Relaxed structures from a DFT study of these cases:
- an O vacancy near the interface of amorphous HfO2 on amorphous InGaZn4O7
- an O vacancy with added N near the interface of amorphous HfO2 on amorphous InGaZn4O7

They can include metastable forms and reference structures, such as a clean host or a free molecule. Learned potentials proposed many of the starting structures, and made any amorphous part.

A periodic cell (Ga11Hf40In11NO156Zn44, charge +3), relaxed in r2SCAN:
263
Lattice="11 0 0 0 11 0 0 0 26.5684" pbc="T T T"
O 4.89 8.56 0.105
Zn 9.934 0.828 0.17
O 8.07 8.617 0.28
O 9.916 9.875 0.26
O 3.072 6.527 0.591
O 10.88 7.161 0.558
Zn 7.527 6.729 0.839
In 1.437 2.543 0.861
O 2.278 9.849 1.023
O 6.164 5.438 1.167
N 8.973 9.341 1.192
Zn 5.573 1.977 1.362
O 5.376 0.022 1.466
O 1.389 4.519 1.466
Zn 3.442 8.395 1.509
O 10.577 1.775 1.865
Zn 4.341 5.673 1.947
In 7.458 10.733 1.911
Zn 3.434 0.004 2.091
Zn 9.933 7.893 2.27
O 5.026 3.484 2.43
O 2.507 1.732 2.47
O 7.5 1.699 2.527
O 8.783 4.234 2.681
Zn 6.783 4.325 2.684
Ga 9.142 2.473 2.836
O 8.006 7.139 2.782
O 4.459 7.533 2.915
Zn 1.292 5.176 3.236
Zn 6.246 7.9 3.427
Zn 0.823 1.779 3.612
O 3.259 5.358 3.637
O 10.914 6.526 3.597
In 3.545 3.155 3.794
O 6.949 9.751 3.759
O 10.174 9.141 3.985
O 3.857 10.564 3.956
In 8.883 5.723 4.187
Zn 5.625 0.08 4.41
O 1.524 3.472 4.394
O 9.897 1.869 4.492
O 2.16 8.29 4.467
O 6.93 4.882 4.609
Ga 3.563 6.941 4.614
Ga 0.369 7.915 4.748
Zn 10.165 10.944 4.733
Zn 8.315 8.932 4.939
O 4.952 2.045 4.971
O 1.194 0.266 5.077
Ga 2.653 9.975 5.137
Zn 6.293 3.331 5.475
O 5.166 7.438 5.497
O 8.221 7.19 5.721
Zn 1.007 4.682 5.913
O 9.998 4.965 5.864
Zn 9.544 3.065 6.124
O 2.396 6.082 6.233
Zn 6.473 6.096 6.206
O 8.907 10.402 6.155
O 5.981 10.837 6.38
Ga 1.151 1.361 6.618
O 0.088 7.898 6.558
Zn 4.649 1.316 6.745
O 7.731 2.422 6.707
Zn 5.316 8.956 6.751
O 3.262 9.419 6.832
Ga 7.655 0.521 6.945
O 0.446 3.014 6.929
O 5.298 4.489 6.886
O 2.825 1.076 7.329
In 9.451 6.561 7.365
Zn 10.33 9.562 7.449
Zn 3.649 5.244 7.517
Zn 1.971 7.65 7.555
O 0.022 0.381 7.696
O 7.592 5.508 7.962
O 6.321 8.301 8.313
In 6.546 3.639 8.428
Ga 2.658 10.447 8.43
O 5.199 1.999 8.489
O 7.681 0.269 8.745
Zn 0.623 3.864 8.743
O 10.669 5.545 8.745
O 9.388 8.38 8.735
O 1.352 9.145 8.747
O 3.441 6.9 8.837
O 2.588 4.13 8.879
Zn 3.303 2.348 9.222
Zn 4.633 8.328 9.446
Ga 0.24 0.929 9.455
O 4.194 10.228 9.535
Zn 5.754 0.52 9.599
In 6.742 6.429 9.632
O 2.057 0.772 9.791
In 7.698 9.331 9.785
O 10.727 2.599 9.897
O 5.322 4.883 9.998
In 10.918 8.929 10.331
Zn 8.27 1.367 10.429
O 7.369 3.128 10.397
In 3.269 5.492 10.444
O 10.101 10.869 10.379
Ga 10.297 5.889 10.491
O 6.074 7.997 10.839
O 8.44 6.104 10.887
O 4.055 2.107 11.047
O 0.583 7.098 11.022
O 6.918 10.983 11.088
Zn 5.581 3.35 11.355
In 3.371 0.008 11.492
O 8.931 8.848 11.493
Zn 8.425 4.257 11.664
O 10.435 4.555 11.774
Zn 10.816 2.63 11.862
O 1.621 9.812 11.873
O 2.284 4.585 12.089
O 3.737 6.892 12.062
Zn 2.107 7.966 12.093
Zn 9.347 10.63 12.227
O 9.102 1.622 12.279
Zn 2.771 2.667 12.481
O 4.718 9.752 12.523
Zn 8.275 7.371 12.556
Ga 5.178 7.973 12.556
Zn 6.37 10.782 12.94
O 5.163 4.028 13.124
Zn 0.584 5.517 13.089
O 1.022 1.807 13.154
O 6.508 7.031 13.447
O 3.754 0.963 13.454
Zn 3.547 5.181 13.533
O 8.195 4.121 13.591
Zn 1.041 10.825 13.558
O 1.387 7.251 13.72
O 6.568 1.616 13.757
O 10.216 10.019 13.841
Ga 8.291 2.285 13.854
O 9.567 6.68 13.856
Zn 6.476 5.061 14.06
Zn 10.717 8.17 14.312
O 7.179 9.602 14.277
O 3.017 3.241 14.454
Zn 4.061 10.348 14.647
Hf 4.865 2.255 14.675
O 0.012 4.356 14.687
O 4.493 8.368 14.737
O 2.086 9.982 14.998
Hf 1.185 2.798 15.091
O 9.333 1.519 15.155
O 3.165 5.912 15.296
Hf 9.317 5.311 15.358
Hf 2.544 7.841 15.371
Hf 8.758 10.352 15.366
Hf 6.508 7.88 15.53
O 7.314 5.944 15.644
O 5.279 3.864 15.915
O 4.798 0.748 16.051
O 0.632 7.885 16.117
O 8.485 8.372 16.104
O 8.286 3.789 16.24
O 0.872 1.279 16.28
O 7.573 0.467 16.568
O 10.312 10.021 16.573
O 1.991 3.527 16.856
Hf 3.558 4.796 16.946
O 5.327 6.549 16.969
O 5.879 9.092 17.048
Hf 1.33 10.388 17.017
Hf 8.831 2.065 17.192
O 9.828 6.05 17.17
O 2.862 8.809 17.196
Hf 6.677 4.7 17.366
Hf 10.116 8.071 17.428
Hf 5.874 0.058 17.696
O 10.322 3.504 18.052
Hf 4.435 7.925 18.192
O 10.176 1.015 18.345
O 7.309 2.832 18.294
O 3.002 6.205 18.268
O 2.09 0.592 18.42
Hf 1.02 2.283 18.396
O 4.934 4.237 18.412
O 0.322 9.415 18.672
O 7.707 5.832 18.774
O 8.76 8.681 18.881
O 7.51 0.214 19.032
O 4.674 9.877 18.997
O 5.137 1.466 19.212
Hf 9.613 5.077 19.164
O 2.313 3.727 19.331
O 0.409 6.874 19.369
Hf 9.414 10.593 19.578
O 5.656 7.379 19.759
Hf 4.221 3.211 20.004
Hf 1.927 5.644 20.021
Hf 7.692 7.595 20.159
Hf 7.224 1.942 20.259
O 8.648 3.641 20.367
Hf 1.153 8.738 20.363
O 0.618 2.039 20.495
O 2.879 7.582 20.478
Hf 4.367 10.936 20.618
O 10.96 4.649 20.731
O 9.141 6.471 20.839
O 8.997 1.101 20.853
O 5.937 3.384 21.051
O 2.448 10.209 21.075
O 10.979 10.375 21.088
O 3.408 1.683 21.202
O 3.648 5.004 21.158
O 8.469 9.511 21.313
O 6.189 0.483 21.413
Hf 10.005 2.725 21.543
Hf 4.734 7.368 21.602
Hf 1.623 0.909 21.853
O 4.812 9.389 21.91
O 6.808 7.938 22.035
O 0.204 8.072 22.101
O 1.45 5.896 22.287
Hf 10.297 5.828 22.366
O 5.817 5.876 22.561
Hf 6.731 9.978 22.626
O 7.9 2.477 22.657
Hf 9.926 9.908 22.798
Hf 6.622 4.064 22.851
O 10.858 1.199 22.981
O 1.944 3.115 23.03
Hf 3.062 4.737 23.099
O 10.366 3.911 23.229
O 8.326 5.462 23.162
O 3.599 7.084 23.273
O 4.705 3.529 23.594
Hf 1.542 7.566 23.606
O 8.36 10.887 23.594
O 2.365 0.607 23.843
O 8.89 8.27 23.755
Hf 7.165 7.005 23.919
O 5.788 0.596 24.175
O 6.198 8.885 24.404
Hf 0.523 2.545 24.491
O 10.991 6.622 24.488
O 0.242 9.375 24.46
Hf 7.717 1.568 24.571
Hf 3.948 1.898 24.668
O 2.419 5.754 24.841
O 7.295 3.631 24.877
Zn 9.124 4.534 25.008
O 2.6 8.562 25.032
O 5.715 6.111 25.127
O 9.521 2.003 25.266
Hf 4.068 7.17 25.461
O 2.396 2.89 25.57
O 8.446 6.421 25.644
Hf 9.809 8.065 25.568
Hf 1.96 10.392 25.62
O 10.979 4.135 25.785
O 3.828 0.171 25.857
Hf 5.67 10.299 25.881
O 0.784 1.001 26.067
Zn 5.926 4.36 26.095
O 5.119 2.596 26.177
O 7.376 0.376 26.328
Hf 1.096 5.696 26.442

A periodic cell (Ga11Hf40In11NO156Zn44, charge +3), relaxed in r2SCAN:
263
Lattice="11 0 0 0 11 0 0 0 26.5684" pbc="T T T"
O 4.908 8.522 0.114
Zn 9.88 0.901 0.253
O 0.016 7.138 0.505
O 3.096 6.507 0.565
O 7.529 9.038 0.711
N 8.997 9.112 0.664
In 1.421 2.537 0.87
Zn 7.242 7.024 0.896
O 2.277 9.836 1.02
O 6.12 5.504 1.161
O 9.373 10.343 1.294
Zn 5.55 2.026 1.372
O 5.311 0.077 1.478
O 1.468 4.512 1.478
Zn 3.436 8.383 1.501
O 10.585 1.921 1.902
Zn 4.295 5.647 1.968
In 7.364 10.791 1.992
Zn 3.405 0.008 2.114
Zn 9.826 7.89 2.171
O 4.986 3.547 2.429
O 2.487 1.734 2.49
O 7.452 1.778 2.548
O 8.754 4.289 2.683
Zn 6.763 4.392 2.667
O 7.952 7.214 2.828
Ga 9.104 2.53 2.859
O 4.423 7.537 2.921
Zn 1.242 5.187 3.232
Zn 6.178 7.959 3.512
Zn 0.782 1.81 3.619
O 10.865 6.535 3.555
O 3.208 5.376 3.661
In 3.506 3.176 3.793
O 6.901 9.806 3.827
O 10.11 9.132 3.915
O 3.822 10.562 3.977
In 8.847 5.765 4.189
O 1.488 3.489 4.402
Zn 5.566 0.122 4.458
O 9.844 1.878 4.5
O 2.114 8.301 4.462
O 6.894 4.913 4.608
Ga 3.521 6.96 4.618
Ga 0.315 7.93 4.699
Zn 10.115 10.941 4.663
Zn 8.292 8.934 4.932
O 4.915 2.073 4.977
O 1.139 0.264 5.071
Ga 2.603 9.982 5.144
Zn 6.268 3.357 5.464
O 5.141 7.468 5.488
O 8.185 7.207 5.742
Zn 0.98 4.699 5.917
O 9.972 4.986 5.861
Zn 9.514 3.084 6.123
O 8.888 10.421 6.135
O 2.369 6.102 6.248
Zn 6.446 6.116 6.213
O 5.944 10.868 6.42
O 0.048 7.925 6.519
Ga 1.107 1.364 6.61
O 7.699 2.441 6.708
Zn 4.612 1.355 6.757
Zn 5.29 8.98 6.759
O 3.232 9.418 6.832
Ga 7.639 0.536 6.937
O 0.414 3.023 6.929
O 5.278 4.512 6.891
O 2.788 1.075 7.311
In 9.436 6.575 7.363
Zn 10.296 9.579 7.423
Zn 3.628 5.26 7.522
Zn 1.947 7.669 7.537
O 10.996 0.387 7.704
O 7.58 5.516 7.971
O 6.304 8.312 8.312
In 6.533 3.65 8.426
Ga 2.64 10.456 8.425
O 5.171 2.022 8.5
O 7.677 0.284 8.739
Zn 0.604 3.874 8.738
O 10.659 5.561 8.745
O 9.374 8.395 8.729
O 1.339 9.148 8.743
O 3.426 6.91 8.843
O 2.569 4.141 8.883
Zn 3.28 2.362 9.236
Zn 4.619 8.336 9.446
Ga 0.23 0.938 9.457
O 4.182 10.238 9.528
Zn 5.746 0.527 9.578
In 6.731 6.437 9.638
O 2.048 0.782 9.788
In 7.684 9.341 9.781
O 10.719 2.607 9.901
O 5.311 4.892 10.005
In 10.902 8.931 10.314
Zn 8.26 1.375 10.428
O 7.36 3.137 10.398
In 3.259 5.502 10.445
O 10.098 10.875 10.384
Ga 10.289 5.896 10.493
O 6.063 8.006 10.84
O 8.432 6.111 10.892
O 0.569 7.111 11.029
O 4.042 2.119 11.055
O 6.902 10.994 11.078
Zn 5.574 3.357 11.353
In 3.373 0.018 11.488
O 8.918 8.857 11.49
Zn 8.419 4.262 11.664
O 10.431 4.562 11.776
Zn 10.814 2.637 11.864
O 1.625 9.825 11.875
O 2.281 4.594 12.096
O 3.73 6.899 12.068
Zn 2.099 7.977 12.089
Zn 9.351 10.635 12.225
O 9.099 1.627 12.277
Zn 2.768 2.676 12.488
O 4.715 9.759 12.527
Zn 8.272 7.378 12.556
Ga 5.174 7.979 12.557
Zn 6.372 10.786 12.933
O 5.166 4.033 13.128
Zn 0.593 5.519 13.082
O 1.021 1.817 13.159
O 6.504 7.033 13.448
O 3.755 0.972 13.457
Zn 3.553 5.192 13.531
O 8.2 4.127 13.595
Zn 1.048 10.832 13.555
O 1.39 7.254 13.72
O 6.573 1.618 13.757
O 10.221 10.027 13.839
Ga 8.294 2.291 13.852
O 9.564 6.691 13.86
Zn 6.479 5.062 14.068
Zn 10.722 8.177 14.3
O 7.18 9.606 14.271
O 3.023 3.25 14.461
Zn 4.067 10.355 14.643
Hf 4.871 2.259 14.674
O 0.023 4.364 14.688
O 4.496 8.371 14.736
O 2.093 9.99 14.999
Hf 1.192 2.805 15.095
O 9.339 1.526 15.152
O 3.173 5.918 15.3
Hf 9.327 5.317 15.357
Hf 2.551 7.846 15.368
Hf 8.758 10.364 15.356
Hf 6.509 7.883 15.524
O 7.324 5.95 15.648
O 5.297 3.869 15.918
O 4.803 0.752 16.05
O 0.636 7.914 16.113
O 8.481 8.384 16.103
O 8.301 3.796 16.247
O 0.875 1.286 16.286
O 7.575 0.479 16.559
O 10.301 10.04 16.577
O 2.006 3.529 16.86
Hf 3.576 4.796 16.943
O 5.338 6.547 16.974
O 5.88 9.093 17.041
Hf 1.329 10.382 17.011
Hf 8.842 2.067 17.191
O 9.847 6.058 17.167
O 2.87 8.8 17.197
Hf 6.696 4.708 17.374
Hf 10.104 8.08 17.409
Hf 5.882 0.057 17.689
O 10.339 3.512 18.06
Hf 4.445 7.923 18.193
O 10.184 1.021 18.35
O 7.32 2.831 18.293
O 3.014 6.196 18.274
O 2.094 0.578 18.417
Hf 1.034 2.276 18.388
O 4.952 4.239 18.416
O 0.331 9.396 18.659
O 7.739 5.83 18.79
O 8.78 8.66 18.898
O 7.521 0.206 19.022
O 4.682 9.874 18.992
O 5.151 1.46 19.206
Hf 9.646 5.078 19.179
O 2.33 3.711 19.34
O 0.419 6.853 19.411
Hf 9.424 10.584 19.575
O 5.69 7.389 19.753
Hf 4.245 3.201 20.001
Hf 1.95 5.627 20.029
Hf 7.719 7.581 20.185
Hf 7.239 1.942 20.251
O 8.664 3.635 20.364
Hf 1.18 8.729 20.351
O 0.632 2.021 20.487
O 2.91 7.572 20.478
Hf 4.388 10.928 20.616
O 10.973 4.625 20.747
O 9.002 1.088 20.849
O 9.139 6.442 20.915
O 5.951 3.364 21.065
O 2.471 10.2 21.068
O 10.994 10.357 21.067
O 3.425 1.669 21.202
O 3.682 4.99 21.156
O 8.491 9.517 21.319
O 6.207 0.483 21.407
Hf 10.015 2.704 21.533
Hf 4.775 7.357 21.592
Hf 1.632 0.891 21.827
O 4.824 9.384 21.917
O 6.825 7.963 22.051
O 0.297 8.108 22.135
O 1.482 5.862 22.274
Hf 10.316 5.785 22.416
O 5.921 5.863 22.489
Hf 6.74 9.991 22.629
O 7.933 2.49 22.657
Hf 9.955 9.889 22.8
Hf 6.633 4.05 22.877
O 10.86 1.146 22.958
O 1.969 3.082 23.02
Hf 3.089 4.687 23.086
O 10.419 3.847 23.225
O 8.405 5.425 23.344
O 3.653 7.05 23.26
O 4.732 3.502 23.588
Hf 1.614 7.507 23.579
O 8.383 10.845 23.626
O 8.99 8.202 23.685
O 2.288 0.64 23.877
Hf 7.21 7.025 23.931
O 5.815 0.571 24.159
O 6.259 8.892 24.427
Hf 0.602 2.415 24.482
O 0.041 6.552 24.452
Hf 7.714 1.529 24.577
O 0.194 9.416 24.584
Hf 3.997 1.865 24.695
O 2.474 5.709 24.818
O 7.301 3.589 24.914
Zn 9.221 4.185 24.921
O 2.615 8.539 25.004
O 5.718 6.07 25.062
O 9.553 1.995 25.245
Hf 4.101 7.148 25.453
Hf 9.889 7.965 25.527
O 2.417 2.806 25.59
Hf 1.975 10.368 25.627
O 3.871 0.105 25.807
O 0.05 4.053 25.783
O 8.274 6.812 25.785
Hf 5.743 10.271 25.927
O 0.741 0.928 26.132
Zn 5.963 4.381 26.121
O 5.096 2.634 26.183
O 7.325 0.537 26.337
Hf 1.169 5.638 26.429

A periodic cell (Ga11Hf40In11NO156Zn44, charge +3), relaxed in r2SCAN:
263
Lattice="11 0 0 0 11 0 0 0 26.5684" pbc="T T T"
O 9.565 9.802 0.025
Zn 9.817 0.784 0.119
O 4.879 8.523 0.105
O 3.056 6.503 0.603
O 10.926 7.16 0.556
O 7.39 8.983 0.661
In 1.307 2.52 0.857
Zn 7.237 6.997 0.871
O 2.276 9.855 1.024
N 8.788 9.357 1.131
O 6.114 5.489 1.171
Zn 5.553 2.023 1.406
O 5.335 0.081 1.504
O 1.371 4.498 1.482
Zn 3.426 8.396 1.509
O 10.453 1.737 1.82
Zn 4.29 5.647 1.977
In 7.404 10.793 2.029
Zn 3.401 0.031 2.103
Zn 9.799 7.876 2.2
O 4.975 3.547 2.447
O 2.422 1.74 2.474
O 7.406 1.756 2.657
O 8.761 4.255 2.683
Zn 6.762 4.392 2.678
Ga 9.087 2.49 2.845
O 7.943 7.17 2.822
O 4.419 7.537 2.924
Zn 1.23 5.189 3.237
Zn 6.185 7.942 3.493
Zn 0.779 1.788 3.633
O 10.857 6.54 3.575
O 3.191 5.376 3.66
In 3.482 3.17 3.788
O 6.898 9.786 3.834
O 10.112 9.153 3.923
O 3.813 10.584 3.969
In 8.85 5.742 4.192
Zn 5.567 0.126 4.444
O 1.472 3.487 4.404
O 9.882 1.881 4.483
O 2.114 8.305 4.465
O 6.9 4.901 4.612
Ga 3.518 6.958 4.62
Ga 0.314 7.942 4.705
Zn 10.124 10.945 4.708
O 4.894 2.075 4.979
Zn 8.288 8.933 4.951
O 1.147 0.262 5.091
Ga 2.612 9.983 5.146
Zn 6.258 3.346 5.461
O 5.137 7.46 5.493
O 8.189 7.2 5.741
Zn 0.981 4.7 5.922
O 9.974 4.979 5.867
Zn 9.52 3.08 6.123
Zn 6.447 6.112 6.213
O 8.886 10.418 6.151
O 2.369 6.101 6.252
O 5.944 10.867 6.409
O 0.048 7.928 6.524
Ga 1.116 1.366 6.626
O 7.705 2.436 6.699
Zn 4.613 1.351 6.759
Zn 5.293 8.976 6.756
O 3.237 9.422 6.835
Ga 7.632 0.536 6.944
O 0.418 3.024 6.935
O 5.28 4.51 6.893
O 2.793 1.079 7.329
In 9.437 6.575 7.366
Zn 10.305 9.578 7.443
Zn 3.631 5.26 7.525
Zn 1.948 7.667 7.543
O 10.994 0.392 7.712
O 7.583 5.514 7.972
O 6.308 8.313 8.311
In 6.534 3.651 8.427
Ga 2.643 10.454 8.433
O 5.178 2.019 8.5
O 7.673 0.283 8.744
Zn 0.609 3.876 8.745
O 10.665 5.564 8.746
O 9.376 8.392 8.738
O 1.335 9.15 8.744
O 3.427 6.911 8.846
O 2.574 4.14 8.887
Zn 3.284 2.36 9.238
Zn 4.624 8.335 9.447
Ga 0.232 0.939 9.466
O 4.184 10.236 9.535
Zn 5.745 0.529 9.59
In 6.736 6.437 9.639
O 2.049 0.779 9.799
In 7.687 9.342 9.787
O 10.723 2.61 9.906
O 5.315 4.893 10.006
In 10.906 8.934 10.328
Zn 8.261 1.376 10.434
O 7.363 3.138 10.399
In 3.264 5.503 10.449
O 10.097 10.876 10.388
Ga 10.293 5.899 10.495
O 6.069 8.007 10.84
O 8.436 6.112 10.893
O 0.574 7.11 11.034
O 4.049 2.116 11.056
O 6.905 10.995 11.086
Zn 5.578 3.359 11.357
In 3.374 0.016 11.496
O 8.922 8.859 11.496
Zn 8.423 4.263 11.665
O 10.435 4.564 11.777
Zn 10.817 2.639 11.87
O 1.625 9.821 11.879
O 2.286 4.594 12.098
O 3.737 6.899 12.071
Zn 2.107 7.975 12.097
Zn 9.351 10.638 12.232
O 9.101 1.63 12.281
Zn 2.774 2.675 12.488
O 4.718 9.757 12.53
Zn 8.278 7.379 12.56
Ga 5.181 7.979 12.558
Zn 6.372 10.789 12.94
O 5.17 4.035 13.131
Zn 0.596 5.521 13.085
O 1.026 1.815 13.16
O 3.763 0.97 13.462
Zn 3.554 5.189 13.54
O 6.511 7.037 13.451
O 8.203 4.13 13.595
Zn 1.052 10.832 13.561
O 1.399 7.252 13.727
O 6.575 1.622 13.763
O 10.225 10.028 13.843
Ga 8.296 2.294 13.857
O 9.574 6.692 13.858
Zn 6.481 5.066 14.07
Zn 10.731 8.178 14.305
O 7.181 9.611 14.279
O 3.027 3.249 14.457
Hf 4.875 2.262 14.681
O 0.025 4.362 14.687
O 4.503 8.373 14.743
Zn 4.074 10.356 14.652
O 2.101 9.99 15.001
Hf 1.197 2.805 15.095
O 9.342 1.527 15.154
O 3.179 5.916 15.311
Hf 9.329 5.316 15.354
Hf 2.561 7.845 15.377
Hf 8.762 10.366 15.362
Hf 6.515 7.886 15.532
O 7.327 5.952 15.649
O 5.297 3.87 15.924
O 4.81 0.754 16.058
O 0.645 7.922 16.116
O 8.488 8.384 16.102
O 8.303 3.797 16.247
O 0.88 1.285 16.285
O 7.584 0.48 16.572
O 10.305 10.042 16.581
O 2.013 3.527 16.859
Hf 3.581 4.798 16.959
O 5.346 6.552 16.983
Hf 1.334 10.382 17.011
O 5.889 9.097 17.05
Hf 8.85 2.072 17.195
O 9.853 6.058 17.16
O 2.881 8.802 17.204
Hf 6.703 4.71 17.378
Hf 10.111 8.079 17.412
Hf 5.889 0.062 17.7
O 10.349 3.515 18.056
Hf 4.455 7.926 18.204
O 7.33 2.834 18.3
O 3.025 6.203 18.285
O 2.1 0.579 18.416
O 10.191 1.026 18.354
Hf 1.044 2.279 18.388
O 4.962 4.24 18.424
O 0.338 9.397 18.655
O 7.746 5.834 18.785
O 8.785 8.664 18.895
O 7.526 0.21 19.037
O 4.695 9.876 19.007
O 5.166 1.464 19.221
Hf 9.655 5.087 19.171
O 2.344 3.719 19.335
O 0.425 6.85 19.387
Hf 9.43 10.587 19.573
O 5.694 7.392 19.772
Hf 4.254 3.208 20.013
Hf 1.955 5.628 20.039
Hf 7.724 7.594 20.192
Hf 7.252 1.947 20.265
Hf 1.185 8.724 20.342
O 8.683 3.634 20.362
O 0.651 2.028 20.487
O 2.913 7.571 20.492
Hf 4.405 10.931 20.631
O 10.991 4.642 20.741
O 9.017 1.089 20.86
O 9.137 6.437 20.904
O 5.963 3.375 21.073
O 2.484 10.191 21.076
O 0.011 10.358 21.057
O 3.435 1.67 21.2
O 3.683 4.992 21.169
O 8.493 9.513 21.308
O 6.217 0.495 21.435
Hf 10.037 2.713 21.53
Hf 4.777 7.366 21.614
Hf 1.65 0.887 21.826
O 4.84 9.391 21.938
O 6.835 7.961 22.065
O 0.265 8.062 22.085
O 1.487 5.874 22.299
Hf 10.329 5.812 22.403
O 5.909 5.872 22.521
Hf 6.763 9.991 22.648
O 7.938 2.5 22.664
Hf 9.973 9.895 22.781
Hf 6.631 4.062 22.887
O 10.888 1.15 22.952
O 1.982 3.094 23.025
Hf 3.088 4.703 23.106
O 10.438 3.868 23.212
O 8.417 5.441 23.348
O 3.647 7.072 23.286
O 4.737 3.504 23.61
Hf 1.598 7.561 23.583
O 8.412 10.864 23.618
O 9.005 8.219 23.68
O 2.339 0.642 23.867
Hf 7.225 7.037 23.95
O 5.865 0.571 24.221
O 6.298 8.909 24.443
O 0.316 9.374 24.422
Hf 0.621 2.423 24.471
O 0.064 6.589 24.491
Hf 7.727 1.546 24.567
Hf 4.013 1.866 24.731
O 7.303 3.601 24.913
Zn 9.236 4.185 24.897
O 2.476 5.693 24.852
O 5.737 6.089 25.093
O 2.606 8.513 25.065
O 9.57 2.039 25.191
Hf 4.08 7.121 25.475
Hf 9.906 8.014 25.523
O 2.422 2.771 25.622
Hf 2.011 10.375 25.611
O 3.907 0.088 25.82
O 0.069 4.062 25.779
O 8.31 6.847 25.79
Hf 5.798 10.251 25.981
O 0.725 0.904 26.084
Zn 5.966 4.379 26.124
O 5.125 2.626 26.212
O 7.438 0.554 26.412
Hf 1.135 5.673 26.45
